Relaxed crystal structures

La8Ga2Ti2O19 (Pm), relaxed in HSE06:
{"group": "Pm", "cell": {"a": 11.107, "b": 3.914, "c": 11.325, "beta": 90.13}, "sites": [["La", "1a", 0, 0, 0], ["La", "1a", 0.0423, 0, 0.6606], ["La", "1a", 0.4966, 0, 0.9281], ["La", "1a", 0.5359, 0, 0.2779], ["La", "1b", 0.2808, 0.5, 0.1322], ["La", "1b", 0.3182, 0.5, 0.5146], ["La", "1b", 0.7704, 0.5, 0.7809], ["La", "1b", 0.8015, 0.5, 0.4347], ["Ga", "1a", 0.0828, 0, 0.3423], ["Ga", "1b", 0.2064, 0.5, 0.8461], ["Ti", "1a", 0.5964, 0, 0.5936], ["Ti", "1b", 0.7054, 0.5, 0.0892], ["O", "1a", 0.139, 0, 0.1971], ["O", "1a", 0.154, 0, 0.8413], ["O", "1a", 0.1832, 0, 0.4665], ["O", "1a", 0.3989, 0, 0.1145], ["O", "1a", 0.4387, 0, 0.5599], ["O", "1a", 0.634, 0, 0.7518], ["O", "1a", 0.66, 0, 0.0947], ["O", "1a", 0.6787, 0, 0.4498], ["O", "1a", 0.8936, 0, 0.8191], ["O", "1a", 0.9299, 0, 0.3825], ["O", "1b", 0.1176, 0.5, 0.9951], ["O", "1b", 0.1844, 0.5, 0.678], ["O", "1b", 0.3606, 0.5, 0.9105], ["O", "1b", 0.3979, 0.5, 0.3219], ["O", "1b", 0.6222, 0.5, 0.9454], ["O", "1b", 0.6369, 0.5, 0.5952], ["O", "1b", 0.6667, 0.5, 0.2527], ["O", "1b", 0.8586, 0.5, 0.0484], ["O", "1b", 0.9123, 0.5, 0.615]]}

TiO2 (P21/c), relaxed in HSE06:
{"group": "P2_1/c", "cell": {"a": 4.795, "b": 4.852, "c": 5.023, "beta": 100.08}, "sites": [["Ti", "4e", 0.2762, 0.0557, 0.2146], ["O", "4e", 0.0631, 0.3215, 0.3537], ["O", "4e", 0.4488, 0.7585, 0.4612]]}

TiO2 (P21/c), relaxed in r2SCAN:
{"group": "P2_1/c", "cell": {"a": 4.804, "b": 4.867, "c": 5.04, "beta": 99.87}, "sites": [["Ti", "4e", 0.277, 0.0545, 0.2145], ["O", "4e", 0.0635, 0.3223, 0.3523], ["O", "4e", 0.4463, 0.758, 0.4634]]}

TiO2 (Pbca), relaxed in HSE06:
{"group": "Pbca", "cell": {"a": 9.467, "b": 4.839, "c": 4.975}, "sites": [["Ti", "8c", 0.1388, 0.0514, 0.1545], ["O", "8c", 0.0316, 0.3271, 0.3352], ["O", "8c", 0.2223, 0.7534, 0.4087]]}

TiO2 (P-31m), relaxed in HSE06:
{"group": "P-31m", "cell": {"a": 4.924, "c": 4.317}, "sites": [["Ti", "1a", 0, 0, 0], ["Ti", "2d", "1/3", "2/3", 0.5], ["O", "6k", 0.3322, 0, 0.2591]]}

TiO2 (P321), relaxed in HSE06:
{"group": "P321", "cell": {"a": 8.42, "c": 4.456}, "sites": [["Ti", "1a", 0, 0, 0], ["Ti", "2d", "1/3", "2/3", 0.4957], ["Ti", "3e", 0.3671, 0, 0], ["Ti", "3f", 0.701, 0, 0.5], ["O", "6g", 0.1179, 0.8944, 0.7683], ["O", "6g", 0.4355, 0.5453, 0.7399], ["O", "6g", 0.2254, 0.7831, 0.2694]]}

TiO2 (Pbcn), relaxed in HSE06:
{"group": "Pbcn", "cell": {"a": 4.543, "b": 5.479, "c": 19.77}, "sites": [["Ti", "4a", 0, 0, 0], ["Ti", "8d", 0.001, 0.2861, 0.1257], ["Ti", "4c", 0, 0.6064, 0.25], ["O", "8d", 0.7999, 0.2785, 0.0395], ["O", "8d", 0.2038, 0.0114, 0.0858], ["O", "8d", 0.7884, 0.5579, 0.1654], ["O", "8d", 0.2247, 0.3099, 0.2094]]}

TiO2 (P-31m), relaxed in HSE06:
{"group": "P-31m", "cell": {"a": 9.825, "c": 4.391}, "sites": [["Ti", "1a", 0, 0, 0], ["Ti", "2c", "1/3", "2/3", 0], ["Ti", "3f", 0.5, 0, 0], ["Ti", "6j", 0.1698, 0.8302, 0.5], ["O", "6k", 0.1681, 0, 0.2633], ["O", "6k", 0.336, 0, 0.7223], ["O", "12l", 0.5004, 0.1655, 0.2311]]}

TiO2 (I41/amd), relaxed in HSE06:
{"group": "I4_1/amd", "origin": 2, "cell": {"a": 3.761, "c": 9.587}, "sites": [["Ti", "4a", 0, 0.75, 0.125], ["O", "8e", 0, 0.25, 0.0812]]}
